Relaxed structures from a DFT study of N on O's site in amorphous In-Zn oxide (In:Zn = 2:1)

They can include metastable forms and reference structures, such as a clean host or a free molecule. Learned potentials proposed many of the starting structures, and made any amorphous part.

A periodic cell (In48NO95Zn24, charge +1), relaxed in r2SCAN:
168
Lattice="13.0828 0 0 0 13.0828 0 0 0 13.0828" pbc="T T T"
Zn 9.716 3.702 0.097
In 8.417 7.617 0.128
Zn 2.191 7.659 0.084
O 4.944 11.43 0.283
O 10.508 1.842 0.394
O 6.188 7.813 0.357
O 5.43 1.231 0.647
O 0.357 2.912 0.596
O 0.263 7.799 0.648
O 7.963 12.845 0.826
O 3.065 3.21 0.895
O 3.524 8.925 0.861
O 10.727 10.582 0.905
O 11.08 4.91 1.02
O 0.44 11.123 0.972
O 2.268 0.128 1.067
O 10.431 7.779 1.212
O 7.979 9.666 1.209
In 5.839 9.798 1.153
O 8.259 2.92 1.268
O 5.478 5.198 1.299
Zn 4.212 12.934 1.422
Zn 1.786 1.903 1.626
O 8.086 6.286 1.783
O 1.283 5.302 1.914
In 3.451 5.008 2.034
In 6.994 1.133 2.074
Zn 10.068 1.727 2.302
In 12.723 4.023 2.277
In 7.191 4.351 2.262
In 11.927 11.552 2.34
Zn 1.814 11.737 2.331
In 5.939 7.071 2.378
In 9.72 9.429 2.439
Zn 0.482 7.106 2.456
In 10.147 6.167 2.559
O 3.417 10.85 2.792
O 3.932 6.822 3.087
O 5.911 9.098 3.138
O 11.1 0.131 3.235
O 5.022 0.185 3.222
O 11.247 2.985 3.185
In 3.218 8.78 3.209
O 0.999 2.265 3.41
O 6.355 2.733 3.429
O 12.162 5.989 3.45
O 8.607 1.139 3.635
O 1.164 8.531 3.559
O 8.732 10.854 3.71
O 0.449 11.981 3.711
O 3.768 3.824 3.801
O 11.426 9.922 3.776
O 9.114 4.834 3.901
O 6.435 5.695 3.902
O 9.323 7.878 3.973
Zn 4.684 1.808 4.304
In 12.832 0.856 4.389
Zn 0.247 9.999 4.425
In 4.505 11.535 4.387
In 9.544 12.531 4.567
Zn 2.192 3.119 4.721
In 7.336 9.736 4.706
In 8.092 6.41 4.872
In 10.468 3.665 4.965
In 7.529 2.266 5.125
In 4.91 4.955 5.087
O 3.805 9.35 5.216
Zn 10.53 8.906 5.276
In 12.975 6.144 5.363
O 6.11 11.132 5.617
O 11.527 1.971 5.67
O 3.071 12.043 5.742
O 1.195 4.362 5.797
O 6.814 7.968 5.752
O 5.944 1.222 5.886
O 3.457 2.176 5.959
O 6.364 3.946 6.246
O 11.622 4.774 6.319
O 11.582 7.676 6.341
O 0.481 10.315 6.348
O 10.927 12.267 6.315
O 0.644 0.797 6.4
O 9.05 2.896 6.397
O 8.995 9.645 6.4
O 8.459 13.037 6.364
O 4.112 6.139 6.527
O 1.22 7.072 6.588
In 4.863 8.088 6.576
O 8.693 6.115 6.805
In 2.576 10.28 6.768
In 12.938 3.05 6.925
In 2.65 0.493 7.016
Zn 12.779 12.085 6.959
In 6.388 12.637 7.037
In 10.178 1.154 7.204
Zn 0.058 8.512 7.254
In 5.163 2.516 7.494
In 2.283 5.505 7.491
In 8.137 8.096 7.558
In 9.378 11.36 7.653
In 7.951 4.3 7.763
In 10.796 6.155 7.76
O 3.544 8.864 7.925
O 4.646 0.403 8.116
O 11.643 2.115 8.409
O 0.991 3.93 8.497
O 3.897 3.945 8.479
O 6.298 8.373 8.504
O 7.34 11.516 8.523
O 2.417 11.597 8.461
O 6.956 2.635 8.646
O 9.873 4.514 8.781
O 9.547 7.43 8.948
O 12.738 12.34 8.932
O 9.716 0.05 8.968
O 0.647 8.978 8.989
O 2.045 1.137 9.084
O 12.367 6.238 9.127
O 10.424 10.405 9.171
Zn 2.447 2.955 9.364
O 2.511 6.362 9.493
O 7.338 5.286 9.647
In 0.034 1.237 9.688
In 0.95 10.819 9.828
Zn 10.591 3.08 9.89
In 3.584 8.239 9.862
In 6.433 10.218 9.905
In 3.528 12.759 9.864
Zn 12.927 4.614 9.985
Zn 6.732 7.06 9.995
Zn 8.182 12.89 10.2
In 4.075 5.019 10.316
In 0.599 7.38 10.328
In 10.323 8.72 10.337
Zn 9.188 5.478 10.391
In 11.168 12.023 10.372
O 4.468 10.077 10.517
In 7.191 3.16 10.667
O 12.334 2.972 10.804
O 4.966 6.861 10.809
O 7.607 8.713 10.762
O 2.726 3.562 11.19
O 4.498 0.763 11.252
O 9.23 3.514 11.264
O 12.554 10.753 11.32
O 7.059 11.598 11.339
O 2.241 11.717 11.343
O 7.5 1.238 11.372
O 2.122 8.635 11.393
O 5.477 3.962 11.543
O 11.944 8.114 11.466
O 12.783 0.412 11.593
O 0.257 5.647 11.701
N 8.735 9.088 11.68
O 9.685 12.464 11.68
O 9.635 6.282 12.014
Zn 6.078 13.054 12.241
In 3.416 10.306 12.35
In 4.29 2.471 12.442
Zn 12.164 1.994 12.549
Zn 8.972 0.986 12.673
Zn 0.952 12.477 12.651
In 1.598 4.435 12.791
Zn 5.059 6.331 12.752
In 11.628 6.489 12.791
In 8.625 11.06 12.808
O 3.124 5.965 13.02
In 12.417 9.583 13.018

A periodic cell (In48NO95Zn24, charge +1), relaxed in HSE06:
168
Lattice="13.0828 0 0 0 13.0828 0 0 0 13.0828" pbc="T T T"
Zn 9.7 3.693 0.111
In 8.418 7.622 0.144
Zn 2.175 7.697 0.083
O 4.966 11.422 0.296
O 10.508 1.847 0.396
O 6.192 7.822 0.383
O 5.441 1.251 0.642
O 0.356 2.945 0.591
O 0.237 7.82 0.65
O 3.528 8.956 0.829
O 7.949 12.85 0.803
O 3.065 3.23 0.885
O 10.747 10.571 0.933
O 11.069 4.935 1.011
O 0.428 11.137 0.982
O 2.28 0.137 1.072
O 10.4 7.775 1.226
O 7.983 9.691 1.21
In 5.84 9.795 1.17
O 8.231 2.942 1.272
O 5.462 5.214 1.307
Zn 4.229 12.947 1.407
Zn 1.783 1.917 1.616
O 8.079 6.272 1.779
O 1.272 5.302 1.926
In 7.017 1.162 2.046
In 3.439 5.029 2.038
Zn 10.108 1.706 2.316
In 12.706 4.044 2.257
In 7.16 4.361 2.255
Zn 1.82 11.744 2.319
In 5.936 7.074 2.389
In 9.717 9.434 2.441
In 11.936 11.536 2.365
Zn 0.466 7.116 2.458
In 10.136 6.163 2.561
O 3.402 10.83 2.825
O 3.931 6.855 3.055
O 5.937 9.094 3.137
O 5.008 0.181 3.221
O 11.245 3.014 3.182
In 3.211 8.782 3.245
O 11.114 0.115 3.259
O 1.003 2.244 3.412
O 6.368 2.727 3.433
O 12.155 5.996 3.457
O 8.611 1.124 3.623
O 1.17 8.534 3.556
O 8.749 10.834 3.739
O 0.457 11.978 3.715
O 3.765 3.867 3.804
O 11.432 9.914 3.783
O 9.135 4.854 3.922
O 6.436 5.7 3.909
O 9.312 7.878 3.97
Zn 4.702 1.793 4.31
In 12.855 0.846 4.399
Zn 0.257 9.998 4.436
In 4.5 11.547 4.382
In 9.543 12.523 4.569
Zn 2.194 3.13 4.709
In 7.329 9.736 4.712
In 8.094 6.415 4.869
In 10.471 3.66 4.968
In 7.54 2.248 5.116
In 4.93 4.936 5.099
O 3.813 9.339 5.241
Zn 10.52 8.893 5.276
In 12.95 6.123 5.371
O 6.116 11.154 5.583
O 11.547 1.972 5.665
O 6.809 7.973 5.748
O 1.175 4.343 5.8
O 3.122 12.038 5.787
O 5.969 1.221 5.902
O 3.473 2.169 5.934
O 6.37 3.932 6.25
O 11.607 4.77 6.328
O 11.578 7.664 6.349
O 10.927 12.256 6.325
O 0.656 0.771 6.395
O 9.055 2.873 6.38
O 8.992 9.637 6.418
O 0.522 10.306 6.358
O 8.472 13.021 6.359
O 4.108 6.127 6.513
O 1.202 7.041 6.576
In 4.859 8.069 6.582
O 8.677 6.112 6.799
In 2.607 10.288 6.795
In 12.924 3.059 6.931
In 2.659 0.512 7.001
Zn 12.79 12.07 6.967
In 6.391 12.627 7.023
In 10.193 1.131 7.189
Zn 0.075 8.503 7.248
In 5.182 2.509 7.499
In 2.277 5.506 7.482
In 8.133 8.085 7.546
In 9.381 11.345 7.661
In 7.958 4.298 7.757
In 10.793 6.16 7.77
O 3.553 8.851 7.934
O 4.641 0.423 8.114
O 11.644 2.096 8.395
O 0.983 3.944 8.483
O 3.905 3.918 8.475
O 6.309 8.364 8.488
O 7.324 11.501 8.499
O 2.436 11.597 8.489
O 6.969 2.648 8.644
O 9.868 4.515 8.771
O 9.537 7.434 8.934
O 12.739 12.318 8.947
O 9.728 0.024 8.953
O 0.638 8.983 8.993
O 2.017 1.156 9.068
O 12.348 6.247 9.148
O 10.384 10.378 9.206
Zn 2.427 2.973 9.366
O 2.517 6.339 9.474
O 7.336 5.287 9.634
In 0.011 1.22 9.685
In 0.972 10.81 9.836
Zn 10.589 3.093 9.881
In 3.567 8.205 9.863
In 6.429 10.213 9.889
In 3.497 12.82 9.859
Zn 12.949 4.626 9.995
Zn 6.709 7.058 9.984
Zn 8.196 12.88 10.188
In 4.091 4.996 10.295
In 0.572 7.398 10.331
Zn 9.171 5.473 10.395
In 10.269 8.683 10.365
In 11.172 11.975 10.367
O 4.5 9.989 10.535
In 7.2 3.152 10.658
O 12.324 2.972 10.78
O 4.95 6.828 10.808
O 7.584 8.719 10.766
O 2.722 3.589 11.191
O 4.48 0.772 11.263
O 9.22 3.537 11.267
O 12.6 10.784 11.341
O 7.051 11.605 11.308
O 2.273 11.707 11.338
O 7.531 1.239 11.351
O 2.106 8.617 11.368
O 5.475 3.921 11.507
O 11.923 8.149 11.471
O 12.804 0.433 11.594
O 0.251 5.668 11.712
N 8.679 9.077 11.681
O 9.698 12.422 11.676
O 9.65 6.343 11.981
Zn 6.096 13.079 12.228
In 3.461 10.311 12.328
In 4.287 2.482 12.446
Zn 12.174 2.011 12.54
Zn 0.954 12.456 12.635
Zn 8.999 0.953 12.661
In 1.604 4.461 12.795
Zn 5.02 6.387 12.77
In 11.62 6.515 12.79
In 8.587 11.051 12.784
In 12.417 9.606 13.021
O 3.102 5.991 13.056

A periodic cell (In48NO95Zn24, net moment 1 μB), relaxed in r2SCAN:
168
Lattice="13.0828 0 0 0 13.0828 0 0 0 13.0828" pbc="T T T"
In 8.312 7.739 0.02
Zn 9.693 3.722 0.178
O 4.968 11.428 0.249
O 6.031 7.989 0.422
O 10.505 1.905 0.455
O 0.32 2.944 0.596
O 0.081 7.851 0.567
O 5.415 1.204 0.663
O 3.196 8.914 0.801
O 3.034 3.248 0.864
O 11.027 5.009 0.922
O 8.022 12.98 0.86
O 8.085 9.676 1.017
O 0.365 11.068 0.995
O 2.28 0.146 1.062
O 8.111 2.987 1.19
O 10.336 7.877 1.189
In 6.042 9.989 1.189
O 5.385 5.321 1.268
O 10.608 10.901 1.274
Zn 4.199 12.896 1.432
Zn 1.762 1.913 1.592
O 8.014 6.336 1.66
O 1.193 5.369 1.882
In 3.357 5.123 1.998
In 6.969 1.203 2.09
In 12.657 4.076 2.224
In 7.077 4.418 2.199
Zn 10.142 1.624 2.344
Zn 1.791 11.76 2.263
Zn 0.327 7.149 2.37
In 5.864 7.174 2.388
In 10.054 6.22 2.475
In 9.685 9.471 2.494
In 12.021 11.558 2.509
O 3.449 10.921 2.671
In 3.019 8.856 2.961
O 11.171 3.064 3.126
O 3.866 6.958 3.053
O 6.015 9.213 3.141
O 5.122 0.097 3.222
O 11.149 0.163 3.359
O 0.968 2.253 3.385
O 12.063 6.023 3.41
O 6.294 2.769 3.498
O 1.028 8.55 3.474
O 8.611 1.142 3.626
O 3.647 3.904 3.693
O 8.628 10.877 3.712
O 9.07 4.87 3.847
O 0.552 11.978 3.785
O 6.362 5.722 3.863
O 11.38 9.937 3.92
O 9.217 7.911 3.993
In 12.896 0.852 4.448
Zn 4.7 1.58 4.394
In 4.521 11.414 4.351
Zn 0.222 9.957 4.485
In 9.541 12.496 4.575
Zn 2.179 3.118 4.659
In 7.351 9.702 4.807
In 10.43 3.677 4.928
In 8.027 6.387 4.863
In 4.959 4.688 5.017
O 3.627 9.367 5.012
In 7.534 2.206 5.141
In 12.952 6.123 5.301
Zn 10.489 8.861 5.323
O 11.538 1.988 5.653
O 6.047 11.04 5.696
O 1.146 4.323 5.759
O 6.692 7.907 5.781
O 3.158 12.037 5.752
O 5.979 1.142 5.946
O 3.486 2.152 5.87
In 4.59 7.902 6.114
O 6.413 3.873 6.26
O 11.59 4.773 6.277
O 11.6 7.651 6.326
O 10.925 12.228 6.326
O 0.659 0.764 6.438
O 9.072 2.857 6.383
O 4.064 5.941 6.375
O 1.276 7.062 6.442
O 8.932 9.576 6.428
O 0.521 10.319 6.355
O 8.441 12.961 6.364
O 8.666 6.067 6.776
In 2.615 10.277 6.776
In 12.903 3.053 6.927
In 2.674 0.479 7.017
Zn 12.774 12.046 6.98
In 6.376 12.529 7.113
In 10.199 1.105 7.19
Zn 0.1 8.473 7.18
In 2.245 5.452 7.42
In 5.235 2.451 7.548
In 8.037 8.011 7.572
In 10.816 6.143 7.747
O 3.726 8.809 7.736
In 9.347 11.305 7.682
In 7.997 4.259 7.77
O 4.651 0.393 8.135
O 11.647 2.079 8.41
O 3.957 3.848 8.484
O 1.046 3.856 8.456
O 2.491 11.554 8.467
O 7.046 2.575 8.649
O 7.348 11.492 8.662
O 9.907 4.492 8.794
O 6.439 8.39 8.772
O 0.846 8.966 8.834
O 12.545 6.141 8.906
O 9.523 7.351 8.895
O 12.74 12.255 8.944
O 9.745 13.067 8.926
O 2.044 1.076 9.081
O 10.295 10.27 9.213
Zn 2.482 2.886 9.35
O 2.603 6.338 9.361
In 0.017 1.166 9.696
O 7.339 5.215 9.657
In 3.737 8.231 9.706
In 1.034 10.749 9.818
Zn 10.602 3.066 9.915
Zn 12.972 4.569 9.935
In 3.558 12.739 9.885
Zn 6.795 6.994 10.16
In 0.668 7.359 10.167
In 6.696 10.032 10.171
Zn 8.234 12.873 10.207
In 4.096 4.981 10.294
Zn 9.184 5.453 10.398
In 11.143 11.843 10.354
In 10.069 8.53 10.456
O 4.634 9.992 10.542
In 7.186 3.153 10.669
O 12.328 2.965 10.794
O 4.956 6.812 10.824
O 7.767 8.393 11.135
O 4.561 0.742 11.247
O 2.727 3.539 11.159
O 12.043 8.041 11.195
O 2.21 8.602 11.211
O 7.486 1.222 11.346
O 9.23 3.564 11.318
O 2.332 11.667 11.332
O 12.734 10.862 11.363
O 5.46 3.891 11.522
O 7.265 11.526 11.498
O 12.915 0.481 11.637
O 0.291 5.622 11.618
O 9.831 12.747 11.632
O 9.686 6.585 11.831
N 10.144 9.823 12.073
Zn 6.12 13.014 12.248
In 3.487 10.211 12.297
In 4.273 2.437 12.451
Zn 8.953 1.158 12.641
Zn 12.152 1.972 12.553
Zn 0.887 12.292 12.585
In 1.581 4.408 12.74
In 11.671 6.546 12.656
Zn 4.894 6.54 12.78
In 12.114 9.633 12.94
O 3.009 6.02 12.998
Zn 1.964 7.676 13.001
In 8.93 11.335 12.959

A periodic cell (In48NO95Zn24, net moment 1 μB), relaxed in HSE06:
168
Lattice="13.0828 0 0 0 13.0828 0 0 0 13.0828" pbc="T T T"
In 8.311 7.73 0.032
Zn 9.681 3.725 0.174
O 4.979 11.403 0.271
O 10.511 1.916 0.443
O 6.031 7.976 0.437
O 0.33 2.983 0.601
O 0.051 7.869 0.572
O 5.428 1.206 0.661
O 3.177 8.94 0.803
O 8.024 12.983 0.831
O 3.045 3.254 0.855
O 11.019 5.03 0.922
O 8.081 9.678 1.005
O 0.336 11.086 0.984
O 2.293 0.146 1.073
O 8.109 3.005 1.206
O 10.296 7.871 1.205
In 6.049 9.966 1.193
O 5.375 5.315 1.28
O 10.585 10.912 1.285
Zn 4.215 12.892 1.435
Zn 1.764 1.923 1.591
O 8.005 6.318 1.661
O 1.192 5.378 1.911
In 3.35 5.131 2.01
In 6.996 1.216 2.064
In 12.639 4.117 2.198
In 7.054 4.417 2.196
Zn 10.175 1.633 2.345
Zn 1.783 11.755 2.254
Zn 0.32 7.172 2.38
In 5.87 7.162 2.394
In 10.042 6.223 2.48
In 9.675 9.474 2.489
In 12.006 11.552 2.508
O 3.429 10.906 2.709
O 3.879 6.968 3.034
In 3.035 8.853 2.98
O 11.2 3.079 3.134
O 6.041 9.193 3.134
O 5.112 0.084 3.23
O 11.154 0.158 3.369
O 1 2.212 3.399
O 12.057 6.042 3.416
O 6.31 2.751 3.484
O 1.051 8.566 3.468
O 8.614 1.139 3.617
O 3.657 3.945 3.715
O 8.643 10.863 3.732
O 0.534 11.972 3.772
O 9.101 4.893 3.872
O 6.376 5.719 3.871
O 11.388 9.923 3.903
O 9.2 7.915 3.991
In 12.905 0.847 4.446
Zn 4.723 1.583 4.389
In 4.507 11.423 4.362
Zn 0.233 9.969 4.479
In 9.534 12.499 4.567
Zn 2.186 3.125 4.658
In 7.346 9.701 4.807
In 10.439 3.671 4.929
In 8.034 6.394 4.867
In 4.959 4.726 5.038
O 3.643 9.359 5.044
In 7.535 2.203 5.128
In 12.925 6.109 5.307
Zn 10.484 8.856 5.309
O 11.554 1.992 5.652
O 6.052 11.052 5.675
O 1.132 4.317 5.761
O 6.695 7.914 5.789
O 3.185 12.028 5.794
O 3.494 2.14 5.859
O 6 1.146 5.957
In 4.612 7.926 6.167
O 6.405 3.871 6.252
O 11.579 4.769 6.285
O 11.584 7.641 6.331
O 10.919 12.227 6.321
O 0.667 0.737 6.422
O 9.071 2.842 6.362
O 4.053 5.97 6.382
O 1.241 7.043 6.438
O 8.928 9.576 6.428
O 0.544 10.311 6.357
O 8.443 12.944 6.353
O 8.649 6.07 6.779
In 2.627 10.281 6.801
In 12.895 3.063 6.93
In 2.677 0.496 7.001
Zn 12.777 12.041 6.975
In 6.367 12.523 7.102
In 10.212 1.091 7.172
Zn 0.097 8.474 7.176
In 2.228 5.47 7.412
In 5.247 2.446 7.543
In 8.063 8.012 7.569
In 9.326 11.308 7.666
In 7.997 4.262 7.76
In 10.82 6.143 7.758
O 3.717 8.81 7.774
O 4.642 0.404 8.131
O 11.654 2.062 8.395
O 1.042 3.872 8.441
O 3.972 3.822 8.482
O 2.492 11.55 8.495
O 7.048 2.594 8.639
O 7.327 11.495 8.648
O 9.898 4.492 8.779
O 6.479 8.399 8.764
O 0.806 8.973 8.85
O 12.531 6.142 8.927
O 9.534 7.351 8.898
O 12.729 12.251 8.948
O 9.742 13.057 8.899
O 2.022 1.092 9.06
O 10.229 10.259 9.213
Zn 2.467 2.902 9.344
O 2.605 6.32 9.35
O 7.339 5.217 9.647
In 0.001 1.154 9.698
In 3.712 8.199 9.733
In 1.033 10.749 9.824
Zn 10.593 3.07 9.896
Zn 12.992 4.573 9.949
In 3.517 12.787 9.881
Zn 6.782 6.998 10.152
In 0.644 7.366 10.169
In 6.7 10.019 10.171
Zn 8.232 12.858 10.19
In 4.114 4.955 10.268
In 11.122 11.806 10.311
Zn 9.173 5.453 10.396
In 10.052 8.521 10.471
O 4.664 9.893 10.592
In 7.193 3.147 10.654
O 12.31 2.964 10.771
O 4.947 6.775 10.82
O 7.767 8.383 11.148
O 2.732 3.557 11.155
O 12.029 8.044 11.198
O 2.188 8.576 11.207
O 4.535 0.731 11.265
O 7.501 1.22 11.322
O 9.216 3.569 11.309
O 12.721 10.883 11.343
O 2.349 11.641 11.329
O 5.463 3.857 11.498
O 7.271 11.517 11.481
O 13.004 0.533 11.649
O 0.29 5.629 11.636
O 9.847 12.717 11.607
O 9.686 6.587 11.835
N 10.154 9.814 12.085
Zn 6.134 13.02 12.243
In 3.508 10.206 12.299
Zn 12.175 1.998 12.548
In 4.28 2.435 12.454
Zn 8.982 1.134 12.613
Zn 0.919 12.307 12.588
In 1.601 4.424 12.74
In 11.666 6.562 12.659
Zn 4.878 6.542 12.786
In 12.125 9.656 12.921
In 8.93 11.327 12.945
O 2.997 6.033 13.037
Zn 1.95 7.694 13.013

A periodic cell (In48NO95Zn24, charge -1), relaxed in r2SCAN:
168
Lattice="13.0828 0 0 0 13.0828 0 0 0 13.0828" pbc="T T T"
In 8.329 7.772 0.002
Zn 9.701 3.751 0.171
O 5.011 11.433 0.236
O 6.037 7.987 0.411
O 10.539 1.949 0.477
O 0.326 2.996 0.643
O 0.065 7.877 0.573
O 5.438 1.211 0.66
O 3.214 8.905 0.812
O 8.035 12.96 0.82
O 3.038 3.256 0.882
O 11.027 5.035 0.934
O 8.098 9.709 0.978
O 0.408 11.06 1.03
O 2.327 0.157 1.119
O 8.123 2.992 1.184
O 10.329 7.889 1.176
In 6.062 9.988 1.191
O 10.639 10.893 1.238
O 5.387 5.304 1.278
Zn 4.232 12.899 1.431
Zn 1.754 1.917 1.602
O 8.007 6.341 1.651
O 1.207 5.402 1.94
In 3.361 5.122 2.022
In 7.002 1.2 2.069
In 12.652 4.124 2.246
In 7.093 4.409 2.217
Zn 1.813 11.763 2.291
Zn 10.182 1.646 2.353
Zn 0.319 7.186 2.379
In 5.882 7.159 2.375
In 10.044 6.245 2.476
In 9.683 9.49 2.464
In 12.047 11.55 2.491
O 3.474 10.906 2.668
In 3.035 8.848 2.975
O 3.888 6.95 3.073
O 6.031 9.187 3.128
O 5.122 0.111 3.227
O 11.194 3.081 3.156
O 11.173 0.159 3.339
O 0.978 2.226 3.411
O 12.055 6.053 3.424
O 6.324 2.746 3.507
O 1.041 8.562 3.497
O 8.635 1.14 3.59
O 3.664 3.877 3.714
O 8.619 10.879 3.683
O 9.071 4.874 3.84
O 0.557 11.965 3.809
O 6.366 5.708 3.867
O 11.376 9.936 3.905
O 9.224 7.897 3.959
Zn 4.688 1.622 4.372
In 4.502 11.442 4.354
In 12.895 0.835 4.471
Zn 0.22 9.972 4.494
In 9.554 12.489 4.538
Zn 2.171 3.111 4.677
In 7.342 9.695 4.784
In 10.412 3.678 4.944
In 8.03 6.392 4.858
In 4.961 4.701 5.037
O 3.621 9.364 5.027
In 7.537 2.116 5.159
In 12.941 6.113 5.319
Zn 10.493 8.842 5.296
O 11.518 1.98 5.663
O 6.043 11.043 5.653
O 1.13 4.308 5.778
O 6.682 7.896 5.769
O 3.134 12.03 5.759
O 5.931 1.126 5.948
O 3.461 2.136 5.884
In 4.595 7.91 6.138
O 6.388 3.847 6.274
O 11.581 4.761 6.295
O 11.579 7.637 6.333
O 10.902 12.223 6.294
O 8.411 13.023 6.28
O 9.049 2.856 6.381
O 4.048 5.948 6.387
O 8.912 9.535 6.356
O 0.492 10.311 6.375
O 0.622 0.742 6.467
O 1.246 7.054 6.476
O 8.657 6.06 6.771
In 2.59 10.268 6.784
In 2.644 0.468 7.03
In 12.882 3.021 6.96
Zn 12.72 12.018 7.04
In 6.356 12.51 7.095
In 10.173 1.087 7.186
Zn 0.057 8.477 7.21
In 2.228 5.437 7.431
In 5.206 2.438 7.556
In 8.039 8.012 7.568
In 9.329 11.264 7.62
O 3.715 8.816 7.75
In 7.97 4.249 7.764
In 10.797 6.132 7.757
O 4.637 0.382 8.143
O 11.617 2.031 8.435
O 3.908 3.824 8.49
O 1.006 3.868 8.475
O 7.32 11.325 8.496
O 2.479 11.567 8.464
O 7.017 2.572 8.665
O 6.418 8.345 8.748
O 9.881 4.467 8.781
O 0.856 8.965 8.845
O 12.506 6.14 8.942
O 9.475 7.292 8.934
O 10.411 10.118 8.936
O 9.657 12.997 8.856
O 12.667 12.203 9.005
O 1.991 1.07 9.078
Zn 2.414 2.876 9.384
O 2.593 6.331 9.365
O 7.316 5.211 9.652
In 3.74 8.213 9.713
In 13.025 1.084 9.767
In 1.064 10.751 9.835
Zn 10.562 3.055 9.925
In 3.535 12.791 9.898
Zn 12.928 4.558 9.964
In 6.71 10.039 10.122
Zn 6.784 6.994 10.163
In 0.665 7.355 10.176
Zn 8.332 12.982 10.249
In 4.086 4.966 10.285
Zn 9.174 5.485 10.374
In 10.051 8.555 10.437
In 11.05 11.543 10.409
O 4.675 9.932 10.561
In 7.174 3.186 10.681
O 12.266 2.957 10.812
O 4.947 6.789 10.829
O 7.752 8.409 11.117
O 4.585 0.788 11.235
O 2.718 3.549 11.173
O 12.042 8.055 11.193
O 2.22 8.589 11.219
O 9.213 3.612 11.328
O 2.422 11.657 11.333
O 7.503 1.277 11.382
O 12.878 10.945 11.432
O 7.309 11.602 11.376
O 5.447 3.912 11.543
O 0.281 5.622 11.633
O 9.944 12.895 11.586
O 0.195 0.673 11.757
O 9.683 6.603 11.827
N 10.221 10.038 11.832
Zn 6.148 13.036 12.226
In 3.531 10.188 12.302
In 4.271 2.446 12.469
Zn 12.188 1.981 12.586
Zn 0.957 12.264 12.614
Zn 8.991 1.183 12.665
In 11.664 6.574 12.663
In 1.586 4.421 12.755
Zn 4.892 6.525 12.784
In 12.056 9.666 12.887
In 8.981 11.346 12.872
O 3 6.032 13.028
Zn 1.948 7.694 13.018
